Relaxed structures from a DFT study of the reaction H* + H* → H2(g) (recombinative desorption) at the two atoms of one dimer (Si-H and Si-H) on otherwise clean Si(001)-2×1, strained by −1.5% in its plane

They can include metastable forms and reference structures, such as a clean host or a free molecule. Learned potentials proposed many of the starting structures, and made any amorphous part.

A slab (H34Si112), relaxed in r2SCAN+rVV10 with the first 64 atoms held:
146
Lattice="15.1441 0 0 0 15.1441 0 0 0 22.5" pbc="T T F"
H 1.893 0.771 6
H 5.679 0.771 6
H 9.465 0.771 6
H 13.251 0.771 6
H 1.893 3.015 6
H 5.679 3.015 6
H 9.465 3.015 6
H 13.251 3.015 6
H 1.893 4.557 6
H 5.679 4.557 6
H 9.465 4.557 6
H 13.251 4.557 6
H 1.893 6.801 6
H 5.679 6.801 6
H 9.465 6.801 6
H 13.251 6.801 6
H 1.893 8.343 6
H 5.679 8.343 6
H 9.465 8.343 6
H 13.251 8.343 6
H 1.893 10.587 6
H 5.679 10.587 6
H 9.465 10.587 6
H 13.251 10.587 6
H 1.893 12.129 6
H 5.679 12.129 6
H 9.465 12.129 6
H 13.251 12.129 6
H 1.893 14.373 6
H 5.679 14.373 6
H 9.465 14.373 6
H 13.251 14.373 6
Si 1.893 1.893 6.98
Si 5.679 1.893 6.98
Si 9.465 1.893 6.98
Si 13.251 1.893 6.98
Si 1.893 5.679 6.98
Si 5.679 5.679 6.98
Si 9.465 5.679 6.98
Si 13.251 5.679 6.98
Si 1.893 9.465 6.98
Si 5.679 9.465 6.98
Si 9.465 9.465 6.98
Si 13.251 9.465 6.98
Si 1.893 13.251 6.98
Si 5.679 13.251 6.98
Si 9.465 13.251 6.98
Si 13.251 13.251 6.98
Si 0 1.893 8.354
Si 3.786 1.893 8.354
Si 7.572 1.893 8.354
Si 11.358 1.893 8.354
Si 0 5.679 8.354
Si 3.786 5.679 8.354
Si 7.572 5.679 8.354
Si 11.358 5.679 8.354
Si 0 9.465 8.354
Si 3.786 9.465 8.354
Si 7.572 9.465 8.354
Si 11.358 9.465 8.354
Si 0 13.251 8.354
Si 3.786 13.251 8.354
Si 7.572 13.251 8.354
Si 11.358 13.251 8.354
Si 3.804 0 9.728
Si 7.507 0 9.726
Si 11.372 0 9.728
Si 15.08 0 9.726
Si 3.846 3.784 9.723
Si 7.556 3.785 9.727
Si 11.414 3.786 9.731
Si 15.122 3.786 9.726
Si 3.804 7.572 9.725
Si 7.513 7.572 9.721
Si 11.388 7.572 9.719
Si 15.082 7.572 9.726
Si 3.846 11.36 9.723
Si 7.557 11.359 9.727
Si 11.415 11.358 9.731
Si 15.123 11.358 9.726
Si 1.865 0 11.003
Si 9.433 0 11.007
Si 1.918 3.786 11.001
Si 9.486 3.792 11.018
Si 1.867 7.572 11.003
Si 9.448 7.572 10.984
Si 1.918 11.359 11.001
Si 9.487 11.353 11.018
Si 5.651 0 11.199
Si 13.221 0 11.193
Si 5.706 3.778 11.186
Si 13.277 3.788 11.196
Si 5.655 7.571 11.187
Si 13.228 7.572 11.197
Si 5.706 11.366 11.186
Si 13.277 11.356 11.196
Si 1.893 1.894 12.347
Si 1.893 5.678 12.346
Si 9.5 5.697 12.337
Si 9.5 9.448 12.337
Si 1.893 9.467 12.346
Si 1.894 13.251 12.347
Si 9.465 1.892 12.357
Si 9.465 13.253 12.359
Si 5.682 1.893 12.62
Si 13.252 1.892 12.613
Si 5.667 5.673 12.595
Si 13.245 5.676 12.617
Si 5.666 9.471 12.596
Si 13.244 9.467 12.617
Si 5.683 13.25 12.619
Si 13.253 13.252 12.613
Si 7.673 5.715 13.838
Si 7.673 9.429 13.838
Si 0.097 1.78 13.891
Si 7.67 1.77 13.907
Si 3.688 2.008 13.89
Si 11.264 1.996 13.897
Si 3.689 5.562 13.889
Si 11.248 5.621 13.886
Si 0.095 5.788 13.885
Si 0.094 9.352 13.886
Si 11.248 9.523 13.885
Si 3.688 9.583 13.889
Si 3.689 13.139 13.891
Si 11.267 13.148 13.898
Si 0.098 13.363 13.89
Si 7.669 13.375 13.909
Si 2.799 0.001 14.631
Si 10.365 -0.001 14.644
Si 0.991 3.785 14.627
Si 8.615 3.75 14.634
Si 2.803 7.572 14.623
Si 0.99 11.355 14.627
Si 8.615 11.394 14.634
Si 8.334 7.572 15.112
Si 10.731 7.572 15.082
Si 0.582 -0.001 15.391
Si 8.149 0 15.413
Si 3.205 3.785 15.394
Si 10.818 3.804 15.363
Si 0.589 7.57 15.38
Si 10.819 11.339 15.361
Si 3.203 11.36 15.392
H 7.734 7.572 16.476
H 11.253 7.574 16.48

A slab (H34Si112), relaxed in r2SCAN+rVV10 with the first 64 atoms held:
146
Lattice="15.1441 0 0 0 15.1441 0 0 0 25" pbc="T T F"
H 1.893 0.771 6
H 5.679 0.771 6
H 9.465 0.771 6
H 13.251 0.771 6
H 1.893 3.015 6
H 5.679 3.015 6
H 9.465 3.015 6
H 13.251 3.015 6
H 1.893 4.557 6
H 5.679 4.557 6
H 9.465 4.557 6
H 13.251 4.557 6
H 1.893 6.801 6
H 5.679 6.801 6
H 9.465 6.801 6
H 13.251 6.801 6
H 1.893 8.343 6
H 5.679 8.343 6
H 9.465 8.343 6
H 13.251 8.343 6
H 1.893 10.587 6
H 5.679 10.587 6
H 9.465 10.587 6
H 13.251 10.587 6
H 1.893 12.129 6
H 5.679 12.129 6
H 9.465 12.129 6
H 13.251 12.129 6
H 1.893 14.373 6
H 5.679 14.373 6
H 9.465 14.373 6
H 13.251 14.373 6
Si 1.893 1.893 6.98
Si 5.679 1.893 6.98
Si 9.465 1.893 6.98
Si 13.251 1.893 6.98
Si 1.893 5.679 6.98
Si 5.679 5.679 6.98
Si 9.465 5.679 6.98
Si 13.251 5.679 6.98
Si 1.893 9.465 6.98
Si 5.679 9.465 6.98
Si 9.465 9.465 6.98
Si 13.251 9.465 6.98
Si 1.893 13.251 6.98
Si 5.679 13.251 6.98
Si 9.465 13.251 6.98
Si 13.251 13.251 6.98
Si 0 1.893 8.354
Si 3.786 1.893 8.354
Si 7.572 1.893 8.354
Si 11.358 1.893 8.354
Si 0 5.679 8.354
Si 3.786 5.679 8.354
Si 7.572 5.679 8.354
Si 11.358 5.679 8.354
Si 0 9.465 8.354
Si 3.786 9.465 8.354
Si 7.572 9.465 8.354
Si 11.358 9.465 8.354
Si 0 13.251 8.354
Si 3.786 13.251 8.354
Si 7.572 13.251 8.354
Si 11.358 13.251 8.354
Si 3.804 0 9.728
Si 7.508 0 9.726
Si 11.373 0 9.728
Si 15.08 0 9.725
Si 3.846 3.784 9.722
Si 7.557 3.785 9.726
Si 11.415 3.786 9.73
Si 15.123 3.786 9.726
Si 3.803 7.572 9.725
Si 7.514 7.572 9.721
Si 11.388 7.572 9.719
Si 15.082 7.572 9.725
Si 3.846 11.36 9.723
Si 7.557 11.359 9.727
Si 11.416 11.358 9.73
Si 15.123 11.359 9.726
Si 1.865 0.001 11.002
Si 9.433 -0.001 11.006
Si 1.918 3.787 11
Si 9.487 3.791 11.016
Si 1.866 7.573 11.003
Si 9.448 7.572 10.984
Si 1.919 11.36 11
Si 9.488 11.354 11.017
Si 5.652 -0.001 11.198
Si 13.222 0 11.194
Si 5.706 3.778 11.185
Si 13.278 3.788 11.196
Si 5.655 7.572 11.186
Si 13.228 7.571 11.198
Si 5.706 11.366 11.186
Si 13.278 11.356 11.196
Si 1.893 1.895 12.346
Si 1.893 5.678 12.347
Si 9.502 5.695 12.338
Si 9.502 9.449 12.337
Si 1.894 9.468 12.345
Si 1.894 13.252 12.347
Si 9.466 1.891 12.355
Si 9.466 13.253 12.359
Si 5.682 1.893 12.619
Si 13.253 1.892 12.613
Si 5.667 5.673 12.595
Si 13.246 5.676 12.618
Si 5.667 9.471 12.596
Si 13.246 9.466 12.618
Si 5.683 13.25 12.62
Si 13.254 13.251 12.613
Si 7.673 5.717 13.837
Si 7.674 9.429 13.837
Si 0.099 1.781 13.892
Si 7.67 1.77 13.905
Si 3.689 2.005 13.889
Si 11.266 1.997 13.895
Si 3.69 5.56 13.889
Si 11.249 5.62 13.887
Si 0.096 5.787 13.887
Si 0.097 9.352 13.886
Si 11.25 9.522 13.885
Si 3.689 9.582 13.888
Si 3.69 13.136 13.892
Si 11.268 13.146 13.898
Si 0.099 13.361 13.891
Si 7.67 13.374 13.909
Si 2.797 -0.001 14.628
Si 10.37 -0.001 14.642
Si 0.991 3.785 14.631
Si 8.613 3.751 14.632
Si 2.803 7.57 14.623
Si 0.99 11.355 14.629
Si 8.615 11.393 14.635
Si 8.337 7.572 15.112
Si 10.734 7.572 15.084
Si 8.154 0.001 15.409
Si 3.207 3.783 15.393
Si 10.815 3.802 15.363
Si 0.59 7.57 15.381
Si 10.82 11.339 15.363
Si 3.206 11.358 15.393
Si 0.584 15.143 15.388
H 7.74 7.57 16.477
H 11.253 7.573 16.483
